Relaxed crystal structures

CoSnGe (P4/nmm), relaxed in r2SCAN:
{"group": "P4/nmm", "origin": 2, "cell": {"a": 3.144, "c": 10.344}, "sites": [["Co", "2c", 0.25, 0.25, 0.1683], ["Sn", "2c", 0.25, 0.25, 0.646], ["Ge", "2c", 0.25, 0.25, 0.9227]]}

CoSnGe (Cmce), relaxed in r2SCAN:
{"group": "Cmce", "cell": {"a": 11.239, "b": 5.943, "c": 5.941}, "sites": [["Co", "8d", 0.1302, 0, 0], ["Sn", "8f", 0, 0.3281, 0.1724], ["Ge", "8e", 0.25, 0.248, 0.25]]}

CoSnGe (Pmc21), relaxed in r2SCAN:
{"group": "Pmc2_1", "cell": {"a": 3.087, "b": 82.449, "c": 5.501}, "sites": [["Co", "2a", 0, 0.0039, 0.4997], ["Ge", "2b", 0.5, 0.0137, 0.8024], ["Ge", "2a", 0, 0.0234, 0.1924], ["Co", "2b", 0.5, 0.0333, 0.4951], ["Co", "2b", 0.5, 0.041, 0.9951], ["Ge", "2a", 0, 0.0509, 0.6923], ["Ge", "2b", 0.5, 0.0605, 0.3024], ["Co", "2a", 0, 0.0704, -0.0003], ["Co", "2a", 0, 0.0781, 0.4997], ["Ge", "2b", 0.5, 0.088, 0.8024], ["Ge", "2a", 0, 0.0977, 0.1924], ["Co", "2b", 0.5, 0.1075, 0.4951], ["Co", "2b", 0.5, 0.1153, 0.9951], ["Ge", "2a", 0, 0.1252, 0.6924], ["Ge", "2b", 0.5, 0.1348, 0.3024], ["Co", "2a", 0, 0.1447, -0.0002], ["Co", "2a", 0, 0.1524, 0.4998], ["Ge", "2b", 0.5, 0.1623, 0.8021], ["Ge", "2a", 0, 0.172, 0.1929], ["Co", "2b", 0.5, 0.1819, 0.4952], ["Co", "2b", 0.5, 0.1895, 0.995], ["Ge", "2a", 0, 0.1994, 0.6945], ["Ge", "2b", 0.5, 0.2092, 0.2994], ["Co", "2a", 0, 0.2191, -0.0007], ["Co", "2a", 0, 0.2262, 0.503], ["Ge", "2b", 0.5, 0.2364, 0.7902], ["Sn", "2a", 0, 0.2503, 0.2075], ["Sn", "2a", 0, 0.2717, 0.7146], ["Sn", "2a", 0, 0.2905, 0.209], ["Sn", "2a", 0, 0.3115, 0.7131], ["Sn", "2a", 0, 0.3302, 0.2133], ["Sn", "2a", 0, 0.3509, 0.714], ["Sn", "2a", 0, 0.3703, 0.2137], ["Sn", "2a", 0, 0.3909, 0.7147], ["Sn", "2a", 0, 0.4102, 0.2162], ["Sn", "2a", 0, 0.4304, 0.7158], ["Sn", "2a", 0, 0.45, 0.2156], ["Sn", "2a", 0, 0.4703, 0.7142], ["Sn", "2a", 0, 0.4899, 0.2136]]}

CoSnGe (P21), relaxed in r2SCAN:
{"group": "P2_1", "cell": {"a": 6.309, "b": 6.129, "c": 41.61, "beta": 93.84}, "sites": [["Co", "2a", 0.2481, 0.698, -0.0002], ["Co", "2a", 0.6397, 0.8009, 0.0324], ["Co", "2a", 0.1438, 0.3008, 0.0328], ["Co", "2a", 0.5363, 0.198, 0.0656], ["Co", "2a", 0.0321, 0.6987, 0.0648], ["Co", "2a", 0.424, 0.8028, 0.0974], ["Co", "2a", 0.9272, 0.3008, 0.0975], ["Co", "2a", 0.3185, 0.1995, 0.1309], ["Co", "2a", 0.8136, 0.7012, 0.1309], ["Co", "2a", 0.209, 0.8023, 0.1617], ["Co", "2a", 0.7087, 0.2992, 0.1627], ["Co", "2a", 0.1144, 0.1999, 0.1946], ["Co", "2a", 0.5929, 0.7053, 0.1943], ["Ge", "2a", 0.9028, 0.565, 0.0127], ["Ge", "2a", 0.489, 0.4335, 0.02], ["Ge", "2a", 0.2951, 0.9344, 0.0453], ["Ge", "2a", 0.8806, 0.0644, 0.0525], ["Ge", "2a", 0.6872, 0.5666, 0.0779], ["Ge", "2a", 0.2724, 0.4342, 0.0851], ["Ge", "2a", 0.0774, 0.9345, 0.1106], ["Ge", "2a", 0.6667, 0.0635, 0.1186], ["Ge", "2a", 0.4727, 0.565, 0.1424], ["Ge", "2a", 0.0479, 0.4326, 0.1496], ["Ge", "2a", 0.876, 0.921, 0.1802], ["Ge", "2a", 0.452, 0.0615, 0.1833], ["Ge", "2a", 0.2865, 0.5296, 0.2018], ["Sn", "2a", 0.8196, 0.4084, 0.22], ["Sn", "2a", 0.2253, 0.1118, 0.2542], ["Sn", "2a", 0.5667, 0.7953, 0.2547], ["Sn", "2a", 0.916, 0.9528, 0.2954], ["Sn", "2a", 0.4089, 0.453, 0.2939], ["Sn", "2a", 0.7577, 0.2915, 0.3334], ["Sn", "2a", 0.0948, 0.6094, 0.3338], ["Sn", "2a", 0.2906, 0.7859, 0.3917], ["Sn", "2a", 0.614, 0.1163, 0.3915], ["Sn", "2a", 0.9685, 0.9512, 0.4286], ["Sn", "2a", 0.4704, 0.4509, 0.4322], ["Sn", "2a", 0.8289, 0.6163, 0.4683], ["Sn", "2a", 0.1435, 0.2859, 0.4683]]}

CoSnGe (P4/nmm), relaxed in r2SCAN:
{"group": "P4/nmm", "origin": 2, "cell": {"a": 4.187, "c": 5.824}, "sites": [["Co", "2c", 0.25, 0.25, 0.2173], ["Ge", "2a", 0.75, 0.25, 0], ["Sn", "2b", 0.75, 0.25, 0.5]]}

CoSnGe (Pc), relaxed in r2SCAN:
{"group": "Pc", "cell": {"a": 23.206, "b": 5.498, "c": 6.811, "beta": 95.4}, "sites": [["Co", "2a", 0, 0.2473, 0], ["Co", "2a", 0.0065, 0.2492, 0.4186], ["Co", "2a", 0.1112, 0.2494, 0.2492], ["Co", "2a", 0.6541, 0.2505, 0.6825], ["Co", "2a", 0.7589, 0.2509, 0.5115], ["Co", "2a", 0.7653, 0.2526, 0.93], ["Co", "2a", 0.8762, 0.2468, 0.7543], ["Co", "2a", 0.8892, 0.2532, 0.1757], ["Sn", "2a", 0.1715, 0.0045, 0.523], ["Sn", "2a", 0.2, 0.4734, 0.7693], ["Sn", "2a", 0.3061, 0.0097, 0.0642], ["Sn", "2a", 0.3264, 0.486, 0.3661], ["Sn", "2a", 0.4388, 0.0125, 0.647], ["Sn", "2a", 0.459, 0.5055, 0.8617], ["Sn", "2a", 0.5656, 0.0293, 0.1539], ["Sn", "2a", 0.5937, 0.5042, 0.416], ["Ge", "2a", 0.0425, 0.0576, 0.7231], ["Ge", "2a", 0.0847, 0.492, 0.9868], ["Ge", "2a", 0.6807, 0.0062, 0.9433], ["Ge", "2a", 0.7228, 0.4424, 0.207], ["Ge", "2a", 0.8001, 0.0569, 0.2312], ["Ge", "2a", 0.8447, 0.4473, 0.4532], ["Ge", "2a", 0.9206, 0.0528, 0.4768], ["Ge", "2a", 0.9652, 0.443, 0.6988]]}
